Relaxed structures: amorphous Zr0.7P0.3O2.15 on 4H-SiC

The learned potential PET-MAD made the insulator by melting and quenching. DFT then relaxed each cell, the stacks only partly.

A periodic stack with two interfaces, and hydrogen caps where the channel is cut (C120H24O83P10Si120Zr23), relaxed in r2SCAN:
380
Lattice="9.2284 5.328 0 -9.2284 5.328 0 0 0 46.3928" pbc="T T T"
Si -4.629 2.686 0.027
Si -0.013 5.324 0.03
Si 0.007 0.015 0.108
Si -1.528 2.662 0.093
Si 6.205 5.322 0.086
C -3.081 1.783 0.637
C 3.078 1.793 0.632
C -4.633 4.443 0.617
C -1.563 4.43 0.632
C 4.647 4.449 0.577
C -7.689 4.477 0.641
C 1.598 4.483 0.562
C -3.065 7.102 0.618
C 0.015 7.111 0.601
C 3.07 7.132 0.608
C -1.515 9.729 0.639
C 0.013 1.796 0.668
Si -3.08 1.781 2.534
Si 0.009 1.781 2.54
Si 3.076 1.776 2.506
Si -7.688 4.448 2.521
Si -4.619 4.441 2.503
Si -1.549 4.437 2.517
Si 4.617 4.438 2.501
Si 1.559 4.452 2.486
Si -3.073 7.101 2.496
Si 0.002 7.106 2.498
Si 3.069 7.106 2.504
Si -1.535 9.75 2.53
C -1.538 0.888 3.142
C 1.538 0.888 3.142
C -6.152 3.552 3.142
C -3.076 3.552 3.142
C 0 3.552 3.142
C 3.076 3.552 3.142
C 6.152 3.552 3.142
C -4.614 6.216 3.142
C -1.538 6.216 3.142
C 1.538 6.216 3.142
C 4.614 6.216 3.142
C 0 8.88 3.142
Si -1.538 0.888 5.036
Si 1.538 0.888 5.036
Si -6.152 3.552 5.036
Si -3.076 3.552 5.036
Si 0 3.552 5.036
Si 3.076 3.552 5.036
Si 6.152 3.552 5.036
Si -4.614 6.216 5.036
Si -1.538 6.216 5.036
Si 1.538 6.216 5.036
Si 4.614 6.216 5.036
Si 0 8.88 5.036
C -3.076 1.776 5.666
C 0 1.776 5.666
C 3.076 1.776 5.666
C -7.69 4.44 5.666
C -4.614 4.44 5.666
C -1.538 4.44 5.666
C 1.538 4.44 5.666
C 4.614 4.44 5.666
C 7.69 4.44 5.666
C -3.076 7.104 5.666
C 0 7.104 5.666
C 3.076 7.104 5.666
Si -3.076 1.776 7.554
Si 0 1.776 7.554
Si 3.076 1.776 7.554
Si -7.69 4.44 7.554
Si -4.614 4.44 7.554
Si -1.538 4.44 7.554
Si 1.538 4.44 7.554
Si 4.614 4.44 7.554
Si 7.69 4.44 7.554
Si -3.076 7.104 7.554
Si 0 7.104 7.554
Si 3.076 7.104 7.554
C 0 0 8.178
C -4.614 2.664 8.178
C -1.538 2.664 8.178
C 1.538 2.664 8.178
C 4.614 2.664 8.178
C -6.152 5.328 8.178
C -3.076 5.328 8.178
C 0 5.328 8.178
C 3.076 5.328 8.178
C 6.152 5.328 8.178
C -1.538 7.992 8.178
C 1.538 7.992 8.178
Si 0 0 10.071
Si -4.614 2.664 10.071
Si -1.538 2.664 10.071
Si 1.538 2.664 10.071
Si 4.614 2.664 10.071
Si -6.152 5.328 10.071
Si -3.076 5.328 10.071
Si 0 5.328 10.071
Si 3.076 5.328 10.071
Si 6.152 5.328 10.071
Si -1.538 7.992 10.071
Si 1.538 7.992 10.071
C -3.076 1.776 10.702
C 0 1.776 10.702
C 3.076 1.776 10.702
C -7.69 4.44 10.702
C -4.614 4.44 10.702
C -1.538 4.44 10.702
C 1.538 4.44 10.702
C 4.614 4.44 10.702
C 7.69 4.44 10.702
C -3.076 7.104 10.702
C 0 7.104 10.702
C 3.076 7.104 10.702
H -3.076 1.776 11.772
H 0 1.776 11.772
H 3.076 1.776 11.772
H -7.69 4.44 11.772
H -4.614 4.44 11.772
H -1.538 4.44 11.772
H 1.538 4.44 11.772
H 4.614 4.44 11.772
H 7.69 4.44 11.772
H -3.076 7.104 11.772
H 0 7.104 11.772
H 3.076 7.104 11.772
H -3.076 1.776 15.632
H 0 1.776 15.632
H 3.076 1.776 15.632
H -7.69 4.44 15.632
H -4.614 4.44 15.632
H -1.538 4.44 15.632
H 1.538 4.44 15.632
H 4.614 4.44 15.632
H 7.69 4.44 15.632
H -3.076 7.104 15.632
H 0 7.104 15.632
H 3.076 7.104 15.632
C -3.076 1.776 16.702
C 0 1.776 16.702
C 3.076 1.776 16.702
C -7.69 4.44 16.702
C -4.614 4.44 16.702
C -1.538 4.44 16.702
C 1.538 4.44 16.702
C 4.614 4.44 16.702
C 7.69 4.44 16.702
C -3.076 7.104 16.702
C 0 7.104 16.702
C 3.076 7.104 16.702
Si 0 0 17.333
Si -4.614 2.664 17.333
Si -1.538 2.664 17.333
Si 1.538 2.664 17.333
Si 4.614 2.664 17.333
Si -6.152 5.328 17.333
Si -3.076 5.328 17.333
Si 0 5.328 17.333
Si 3.076 5.328 17.333
Si 6.152 5.328 17.333
Si -1.538 7.992 17.333
Si 1.538 7.992 17.333
C 0 0 19.227
C -4.614 2.664 19.227
C -1.538 2.664 19.227
C 1.538 2.664 19.227
C 4.614 2.664 19.227
C -6.152 5.328 19.227
C -3.076 5.328 19.227
C 0 5.328 19.227
C 3.076 5.328 19.227
C 6.152 5.328 19.227
C -1.538 7.992 19.227
C 1.538 7.992 19.227
Si -3.076 1.776 19.85
Si 0 1.776 19.85
Si 3.076 1.776 19.85
Si -7.69 4.44 19.85
Si -4.614 4.44 19.85
Si -1.538 4.44 19.85
Si 1.538 4.44 19.85
Si 4.614 4.44 19.85
Si 7.69 4.44 19.85
Si -3.076 7.104 19.85
Si 0 7.104 19.85
Si 3.076 7.104 19.85
C -3.076 1.776 21.738
C 0 1.776 21.738
C 3.076 1.776 21.738
C -7.69 4.44 21.738
C -4.614 4.44 21.738
C -1.538 4.44 21.738
C 1.538 4.44 21.738
C 4.614 4.44 21.738
C 7.69 4.44 21.738
C -3.076 7.104 21.738
C 0 7.104 21.738
C 3.076 7.104 21.738
Si -1.538 0.888 22.369
Si 1.538 0.888 22.369
Si -6.152 3.552 22.369
Si -3.076 3.552 22.369
Si 0 3.552 22.369
Si 3.076 3.552 22.369
Si 6.152 3.552 22.369
Si -4.614 6.216 22.369
Si -1.538 6.216 22.369
Si 1.538 6.216 22.369
Si 4.614 6.216 22.369
Si 0 8.88 22.369
C -1.538 0.888 24.262
C 1.538 0.888 24.262
C -6.152 3.552 24.262
C -3.076 3.552 24.262
C 0 3.552 24.262
C 3.076 3.552 24.262
C 6.152 3.552 24.262
C -4.614 6.216 24.262
C -1.538 6.216 24.262
C 1.538 6.216 24.262
C 4.614 6.216 24.262
C 0 8.88 24.262
Si 0.005 1.775 24.891
Si 3.07 1.778 24.892
Si -4.623 4.43 24.873
Si -1.532 4.433 24.858
Si 1.53 4.437 24.893
Si 4.622 4.439 24.881
Si -3.083 7.107 24.89
Si 0.001 7.104 24.907
Si 3.075 7.111 24.877
Si 6.146 7.096 24.907
Si -1.534 9.762 24.919
Si 1.536 9.762 24.924
C -4.641 4.411 26.746
C -1.536 4.413 26.708
C 3.07 7.113 26.749
C 0 1.771 26.772
C 3.052 1.783 26.777
C 1.524 4.438 26.794
C 4.627 4.439 26.761
C -3.108 7.094 26.783
C -0.007 7.096 26.8
C 6.136 7.075 26.832
C -1.53 9.743 26.845
C 1.534 9.752 26.855
Si -3.084 5.279 27.254
Si 3.081 5.345 27.297
Si -1.542 2.656 27.361
Si 1.519 2.663 27.422
Si 4.579 2.673 27.411
Si -6.149 5.346 27.405
Si -0.039 5.314 27.413
Si 6.159 5.286 27.44
Si -1.558 7.944 27.445
Si 4.589 7.974 27.429
Si 0.007 0.011 27.469
Si 1.536 7.952 27.46
O -3.055 5.11 28.877
O 3.135 5.408 28.928
O -1.496 2.63 28.996
O 4.399 2.845 29.035
O -0.252 5.302 29.027
O -5.99 5.45 29.029
O 0.011 0.218 29.088
O 1.511 2.74 29.114
O 6.233 5.145 29.114
O -1.659 7.735 29.071
O 1.654 7.766 29.099
O 4.488 8.008 29.101
Zr 3.003 3.721 30.166
Zr -4.656 4.593 30.18
Zr -1.705 6.091 30.162
Zr -0.427 1.74 30.325
Zr 2.876 6.975 30.428
P 6.108 5.129 30.674
O 4.63 5.429 30.998
O 1.855 5.251 31.059
O 7.074 6.226 31.196
O -5.928 3.513 31.317
O 6.512 3.797 31.318
O -3.417 5.633 31.262
O -0.293 3.438 31.448
O 2.964 2.689 31.927
O -7.665 5.962 31.963
O -0.813 6.344 32.045
O 0.215 8.956 32.208
Zr 0.48 4.814 32.581
P 2.159 1.763 32.832
O 2.172 7.163 32.788
Zr -1.413 8.303 32.878
Zr 2.02 9.372 32.981
O 1.004 2.514 33.503
O 2.307 4.866 33.672
O 4.334 6.326 33.829
P 2.806 6.279 33.921
O -6.148 6.41 33.866
O 7.268 4.621 34.057
O -5.505 3.678 34.152
O -0.26 4.622 34.694
Zr 6.215 6.206 34.684
O -0.844 7.648 34.712
O 1.095 9.903 34.676
O -3.174 3.02 34.859
O -3.893 7.978 35.136
O 2.214 6.791 35.235
P -4.526 3.613 35.317
O -1.153 1.204 35.506
Zr 0.148 2.763 35.474
O 2.2 2.815 35.82
Zr -5.458 6.813 35.825
Zr -0.43 9.612 35.824
O -4.408 5.064 35.851
O 5.28 5.054 36.033
Zr -0.282 6.198 36.141
P 5.596 3.581 36.366
O 4.21 8.024 36.454
O 0.499 8.016 36.892
O -2.225 8.828 36.888
O 4.476 3.013 37.3
O 1.351 5.56 37.318
Zr 2.4 7.488 37.324
O 0.19 3.272 37.357
O -8.776 5.454 37.361
O -1.429 5.527 37.54
Zr 2.35 3.781 37.717
O -6.511 6.545 37.723
O -6.767 4.116 38.013
P -7.492 5.436 38.197
O 3.726 5.372 38.257
Zr -0.589 4.383 38.992
O 2.669 7.239 39.414
O 1.625 3.352 39.465
P 3.755 6.125 39.603
O -7.832 5.715 39.687
O 5.122 6.768 39.794
O -1.931 3.351 40.022
O 0.161 5.768 40.114
O 7.763 5.708 40.183
O 3.276 5.34 40.785
Zr -2.509 1.753 40.992
Zr 1.837 2.051 41.097
Zr -0.116 10.049 41.306
Zr 1.452 6.46 41.424
O 1.213 8.545 41.474
O 0.135 2.77 41.838
O 3.465 2.088 42.057
O -7.96 5.657 42.335
O -5.147 4.635 42.487
O -1.291 8.951 42.515
O -2.754 6.981 42.646
O -1.399 0.879 42.742
O 1.733 4.905 42.655
O -0.283 6.67 42.743
O 5.285 6.541 42.77
O 2.987 7.329 42.865
P -1.441 7.555 43.142
Zr -6.845 4.067 43.169
Zr -4.562 6.365 43.406
Zr 0.431 3.884 43.508
P 4.141 6.79 43.709
P -1.467 0.861 44.229
O -3.276 5.339 44.749
O -6.189 5.415 44.736
O 3.614 5.638 44.654
O -1.505 7.852 44.691
O 4.557 7.925 44.734
O -0.215 0.154 44.812
O -1.479 2.356 44.756
O 1.44 2.726 44.763
O -0.216 5.188 44.849
O 6.519 5.473 44.812
O -4.645 7.903 44.761
O 1.541 8.312 44.766
Si -3.108 5.331 46.333
Si 3.17 5.399 46.32
Si 1.529 8.052 46.345
Si 1.564 2.686 46.378
Si -6.161 5.363 46.368
Si -1.531 7.936 46.351
Si -4.607 7.975 46.354

A periodic stack with two interfaces, and hydrogen caps where the channel is cut (C120H24O83P10Si120Zr23), relaxed in r2SCAN:
380
Lattice="9.2284 5.328 0 -9.2284 5.328 0 0 0 46.3895" pbc="T T T"
Si 1.518 2.647 0.048
Si -4.593 2.656 0.031
Si -1.559 2.686 0.032
Si 4.571 2.66 0.004
Si -6.152 5.285 0.011
Si 3.068 5.32 0.006
Si -3.072 5.351 0.001
Si -1.547 7.987 0.013
Si 0.013 0.01 0.072
C -4.598 4.438 0.627
C 1.521 4.437 0.615
C 4.632 4.445 0.576
C -1.548 4.458 0.637
C -6.17 7.076 0.638
C -3.096 7.122 0.621
C -0.002 7.104 0.608
C 3.082 7.098 0.62
C 6.154 7.083 0.632
C -1.531 9.762 0.616
C 1.54 9.756 0.641
C -0.018 1.784 0.652
Si -0.003 1.779 2.528
Si -4.608 4.44 2.514
Si -1.541 4.445 2.514
Si 1.531 4.44 2.508
Si 4.623 4.443 2.491
Si 7.688 4.438 2.511
Si -6.155 7.095 2.519
Si -3.08 7.107 2.512
Si 0.001 7.104 2.503
Si 3.077 7.101 2.509
Si 6.151 7.095 2.512
Si 1.54 9.764 2.521
C -1.538 0.888 3.142
C 1.538 0.888 3.142
C -6.152 3.552 3.142
C -3.076 3.552 3.142
C 0 3.552 3.142
C 3.076 3.552 3.142
C 6.152 3.552 3.142
C -4.614 6.216 3.142
C -1.538 6.216 3.142
C 1.538 6.216 3.142
C 4.614 6.216 3.142
C 0 8.88 3.142
Si -1.538 0.888 5.036
Si 1.538 0.888 5.036
Si -6.152 3.552 5.036
Si -3.076 3.552 5.036
Si 0 3.552 5.036
Si 3.076 3.552 5.036
Si 6.152 3.552 5.036
Si -4.614 6.216 5.036
Si -1.538 6.216 5.036
Si 1.538 6.216 5.036
Si 4.614 6.216 5.036
Si 0 8.88 5.036
C -3.076 1.776 5.666
C 0 1.776 5.666
C 3.076 1.776 5.666
C -7.69 4.44 5.666
C -4.614 4.44 5.666
C -1.538 4.44 5.666
C 1.538 4.44 5.666
C 4.614 4.44 5.666
C 7.69 4.44 5.666
C -3.076 7.104 5.666
C 0 7.104 5.666
C 3.076 7.104 5.666
Si -3.076 1.776 7.554
Si 0 1.776 7.554
Si 3.076 1.776 7.554
Si -7.69 4.44 7.554
Si -4.614 4.44 7.554
Si -1.538 4.44 7.554
Si 1.538 4.44 7.554
Si 4.614 4.44 7.554
Si 7.69 4.44 7.554
Si -3.076 7.104 7.554
Si 0 7.104 7.554
Si 3.076 7.104 7.554
C 0 0 8.178
C -4.614 2.664 8.178
C -1.538 2.664 8.178
C 1.538 2.664 8.178
C 4.614 2.664 8.178
C -6.152 5.328 8.178
C -3.076 5.328 8.178
C 0 5.328 8.178
C 3.076 5.328 8.178
C 6.152 5.328 8.178
C -1.538 7.992 8.178
C 1.538 7.992 8.178
Si 0 0 10.071
Si -4.614 2.664 10.071
Si -1.538 2.664 10.071
Si 1.538 2.664 10.071
Si 4.614 2.664 10.071
Si -6.152 5.328 10.071
Si -3.076 5.328 10.071
Si 0 5.328 10.071
Si 3.076 5.328 10.071
Si 6.152 5.328 10.071
Si -1.538 7.992 10.071
Si 1.538 7.992 10.071
C -3.076 1.776 10.702
C 0 1.776 10.702
C 3.076 1.776 10.702
C -7.69 4.44 10.702
C -4.614 4.44 10.702
C -1.538 4.44 10.702
C 1.538 4.44 10.702
C 4.614 4.44 10.702
C 7.69 4.44 10.702
C -3.076 7.104 10.702
C 0 7.104 10.702
C 3.076 7.104 10.702
H -3.076 1.776 11.772
H 0 1.776 11.772
H 3.076 1.776 11.772
H -7.69 4.44 11.772
H -4.614 4.44 11.772
H -1.538 4.44 11.772
H 1.538 4.44 11.772
H 4.614 4.44 11.772
H 7.69 4.44 11.772
H -3.076 7.104 11.772
H 0 7.104 11.772
H 3.076 7.104 11.772
H -3.076 1.776 15.632
H 0 1.776 15.632
H 3.076 1.776 15.632
H -7.69 4.44 15.632
H -4.614 4.44 15.632
H -1.538 4.44 15.632
H 1.538 4.44 15.632
H 4.614 4.44 15.632
H 7.69 4.44 15.632
H -3.076 7.104 15.632
H 0 7.104 15.632
H 3.076 7.104 15.632
C -3.076 1.776 16.702
C 0 1.776 16.702
C 3.076 1.776 16.702
C -7.69 4.44 16.702
C -4.614 4.44 16.702
C -1.538 4.44 16.702
C 1.538 4.44 16.702
C 4.614 4.44 16.702
C 7.69 4.44 16.702
C -3.076 7.104 16.702
C 0 7.104 16.702
C 3.076 7.104 16.702
Si 0 0 17.333
Si -4.614 2.664 17.333
Si -1.538 2.664 17.333
Si 1.538 2.664 17.333
Si 4.614 2.664 17.333
Si -6.152 5.328 17.333
Si -3.076 5.328 17.333
Si 0 5.328 17.333
Si 3.076 5.328 17.333
Si 6.152 5.328 17.333
Si -1.538 7.992 17.333
Si 1.538 7.992 17.333
C 0 0 19.227
C -4.614 2.664 19.227
C -1.538 2.664 19.227
C 1.538 2.664 19.227
C 4.614 2.664 19.227
C -6.152 5.328 19.227
C -3.076 5.328 19.227
C 0 5.328 19.227
C 3.076 5.328 19.227
C 6.152 5.328 19.227
C -1.538 7.992 19.227
C 1.538 7.992 19.227
Si -3.076 1.776 19.85
Si 0 1.776 19.85
Si 3.076 1.776 19.85
Si -7.69 4.44 19.85
Si -4.614 4.44 19.85
Si -1.538 4.44 19.85
Si 1.538 4.44 19.85
Si 4.614 4.44 19.85
Si 7.69 4.44 19.85
Si -3.076 7.104 19.85
Si 0 7.104 19.85
Si 3.076 7.104 19.85
C -3.076 1.776 21.738
C 0 1.776 21.738
C 3.076 1.776 21.738
C -7.69 4.44 21.738
C -4.614 4.44 21.738
C -1.538 4.44 21.738
C 1.538 4.44 21.738
C 4.614 4.44 21.738
C 7.69 4.44 21.738
C -3.076 7.104 21.738
C 0 7.104 21.738
C 3.076 7.104 21.738
Si -1.538 0.888 22.369
Si 1.538 0.888 22.369
Si -6.152 3.552 22.369
Si -3.076 3.552 22.369
Si 0 3.552 22.369
Si 3.076 3.552 22.369
Si 6.152 3.552 22.369
Si -4.614 6.216 22.369
Si -1.538 6.216 22.369
Si 1.538 6.216 22.369
Si 4.614 6.216 22.369
Si 0 8.88 22.369
C -1.538 0.888 24.262
C 1.538 0.888 24.262
C -6.152 3.552 24.262
C -3.076 3.552 24.262
C 0 3.552 24.262
C 3.076 3.552 24.262
C 6.152 3.552 24.262
C -4.614 6.216 24.262
C -1.538 6.216 24.262
C 1.538 6.216 24.262
C 4.614 6.216 24.262
C 0 8.88 24.262
Si -0.001 1.78 24.883
Si 3.079 1.777 24.887
Si -4.606 4.438 24.898
Si -1.54 4.443 24.879
Si 1.54 4.439 24.895
Si 4.612 4.436 24.902
Si 7.687 4.446 24.877
Si -3.078 7.105 24.902
Si 0.004 7.098 24.888
Si 3.079 7.1 24.89
Si 6.15 7.101 24.886
Si 1.535 9.765 24.886
C -1.541 4.454 26.745
C -0.008 1.79 26.777
C -4.594 4.438 26.796
C 1.541 4.436 26.792
C 4.61 4.425 26.807
C 7.687 4.459 26.77
C -6.147 7.095 26.764
C -3.07 7.121 26.816
C 0.008 7.093 26.785
C 3.083 7.096 26.772
C 6.15 7.097 26.768
C 1.526 9.764 26.783
Si -0.005 0.02 27.344
Si -1.512 8.012 27.33
Si 1.546 2.648 27.393
Si -1.558 2.697 27.363
Si -6.144 5.313 27.366
Si -3.052 5.338 27.44
Si -0.013 5.306 27.399
Si 3.078 5.323 27.417
Si 6.136 5.329 27.415
Si 1.552 7.982 27.407
Si 4.617 7.986 27.398
Si -4.629 7.976 27.452
O -0.06 0.112 29.012
O 1.582 2.618 29.032
O -1.687 2.783 28.994
O -0.039 5.187 29.04
O -6.142 5.323 28.982
O 1.648 7.932 29.03
O 4.62 7.881 29.047
O -1.343 8.19 28.966
O 4.506 2.623 29.108
O 3.062 5.316 29.088
O -2.922 5.404 29.064
O 6.078 5.354 29.065
Zr -2.932 1.889 30.295
Zr 1.343 4.294 30.384
Zr -6.2 6.718 30.365
Zr 2.937 7.212 30.378
P -0.094 0.133 30.545
P -1.293 8.188 30.495
Zr 4.803 4.259 30.609
Zr -1.728 5.028 30.648
O -0.773 6.884 30.999
O -2.632 8.6 31.015
O -0.2 9.254 30.953
O -1.323 0.824 31.077
O 3.005 3.309 31.111
O -8.043 5.978 31.132
O 4.698 6.295 31.082
O -0.304 3.901 31.342
O -3.168 3.569 31.435
O 1.961 5.885 31.404
O -5.227 5.87 31.827
O 3.074 8.401 32.134
O -2.577 5.88 32.47
O 4.867 4.289 32.588
Zr -4.325 4.519 32.852
P 2.693 8.128 33.651
Zr 3.495 4.736 33.822
O 2.029 3.339 33.857
P -2.369 6.2 33.999
O 2.638 6.64 34.011
O 1.328 8.725 33.952
O -5.373 3.499 34.348
O 7.671 5.172 34.326
O -0.891 5.953 34.371
O -2.811 7.592 34.387
O -6.988 6.197 34.485
O -3.319 5.138 34.579
O 0.104 1.91 34.776
P 1.599 2.221 34.834
Zr 0.378 10.407 34.86
O 4.597 4.554 35.349
Zr 6.582 4.121 35.499
O -0.659 8.537 35.771
Zr 0.05 6.83 35.969
O 1.989 2.756 36.236
O -8.463 5.21 36.749
O 1.802 7.53 36.891
O 7.042 4.918 37.264
O -1.364 6.254 37.292
O 1.213 5.3 37.481
P 2.069 6.525 38.019
Zr 1.514 3.289 38.134
Zr 8.704 5.546 38.136
O -3.446 7.141 38.221
O 0.008 2.155 38.309
O 3.469 6.115 38.361
O 3.448 2.713 38.704
P -2.003 6.488 38.663
P -4.614 7.299 39.3
O -2.322 5.2 39.381
O 1.533 7.065 39.38
O -1.226 7.482 39.478
O 0.183 9.897 39.676
O -4.956 5.988 39.908
O -4.595 3.012 39.952
O 1.007 4.081 39.992
O -3.842 8.163 40.346
O 4.827 5.216 40.384
Zr 3.57 6.85 40.536
Zr 0.341 8.315 40.784
Zr -3.655 4.477 40.887
P 5.406 4.136 41.243
P 0.911 4.506 41.443
O 6.831 4.415 41.623
O -0.198 5.511 41.702
O 2.129 7.877 41.664
O 2.302 5.084 41.849
O -2.492 3.518 42.15
O -3.139 6.222 42.24
O 0.785 3.309 42.415
O -5.169 4.545 42.365
O -0.809 7.885 42.399
O 4.621 3.77 42.481
O 4.441 7.06 42.454
O 0.671 9.988 42.466
O -1.171 1.076 42.73
O 2.782 1.727 42.673
Zr 0.806 1.233 43.218
Zr -2.863 2.022 43.392
Zr -1.405 6.19 43.373
Zr 3.091 8.409 43.402
Zr -1.211 9.664 43.397
Zr 2.815 3.732 43.468
Zr -4.755 6.215 43.462
O 6.407 5.364 44.649
O -6.09 5.139 44.745
O -0.157 5.402 44.729
O -3.079 5.534 44.737
O -1.574 7.99 44.737
O 0.051 0.046 44.818
O 1.506 2.59 44.787
O 4.361 2.589 44.753
O -4.537 2.66 44.771
O -1.65 2.74 44.815
O 3.012 5.198 44.767
O 1.653 8 44.75
Si 6.192 5.329 46.305
Si -0.022 5.33 46.359
Si 1.544 7.983 46.375
